Hexagonal Ti3CuN2 from first principles

Ti3CuN2 was built from Ti3ZnN2 (P63/mmc; itself a constructed crystal) by replacing Zn by Cu.

r2SCAN: meta-GGA DFT, gave the structure
HSE06: hybrid DFT, relaxed for itself
PBEsol: plane-wave DFT, relaxed for itself
PET-MAD-S 1.6: machine-learned potential, relaxed for itself

Computing times, on virtual CPUs of a shared AMD EPYC server
Method | k-points | One run
r2SCAN | 13×13×2 | 52 s on 1 CPU
PBEsol | 13×13×2 | 31 s on 1 CPU
HSE06 | 12×12×2 | 30 s on 8 CPUs
HISS | 12×12×2 | 38 s on 8 CPUs
PET-MAD-S 1.6 | n/a | under 1 s on 1 CPU
PBEsol+DMFT (w2dynamics) | 16×16×2 | not given
One run is the wall time to compute the 12-atom cell from scratch, at fixed geometry with those k-points, plus any analysis of its bands, orbitals and charges, which differs between methods. DMFT's k-points and times are for primitive cells, which can have fewer atoms, and one run covers its bands and all the iterations of its loop.

HSE06 tends to make a metal's bands too wide and its moments too large, so a GGA is often nearer to measurement. The density of states is a broadened average over interpolated bands, and can be 20% or more from the value at the Fermi level itself.

Property | r2SCAN | HSE06 | PBEsol | PET-MAD-S 1.6
Formation energy (eV/atom) | −1.308 | −1.244 | −1.302 | −1.343
Volume per atom (Å³) | 11.44 | 11.40 | 11.24 | 11.31
Bulk modulus (GPa) | n/a | n/a | 194 | 186
Density of states within 0.4 eV of E_F (states/eV per atom) | 0.59 | 0.44 | 0.63 | n/a
Shear modulus (GPa) | n/a | n/a | 84 | 85
Debye temperature from elasticity (K) | n/a | n/a | 566 | 570
Highest phonon at Γ (cm⁻¹) | n/a | n/a | 591 | 567

It has no band gap in r2SCAN, and the states at the Fermi level are mainly Ti d. It has none in HSE06 or HISS either. Dynamical mean-field theory (PBEsol+DMFT in w2dynamics; U = 4.6 eV and J = 0.57 eV on Ti d; a static U of 6 eV on N p) describes the paramagnet at 600 K. Such results depend on U and J, and some true Mott insulators stay metals. The paramagnet is a Fermi liquid. It has a mass enhancement of 1.2 and no large unscreened d moment.

At 0 K, PBEsol finds an imaginary vibration in a supercell of 600 atoms, which may only come from too few k-points.

data_Ti3CuN2
_symmetry_space_group_name_H-M 'P63/mmc'
_symmetry_Int_Tables_number 194
_cell_length_a 2.998
_cell_length_b 2.998
_cell_length_c 17.642
_cell_angle_alpha 90
_cell_angle_beta 90
_cell_angle_gamma 120
loop_
_atom_site_label
_atom_site_fract_x
_atom_site_fract_y
_atom_site_fract_z
N1 0.6667 0.3333 0.0709
Ti1 0 0 0
Ti2 0.3333 0.6667 0.1336
Cu1 0 0 0.25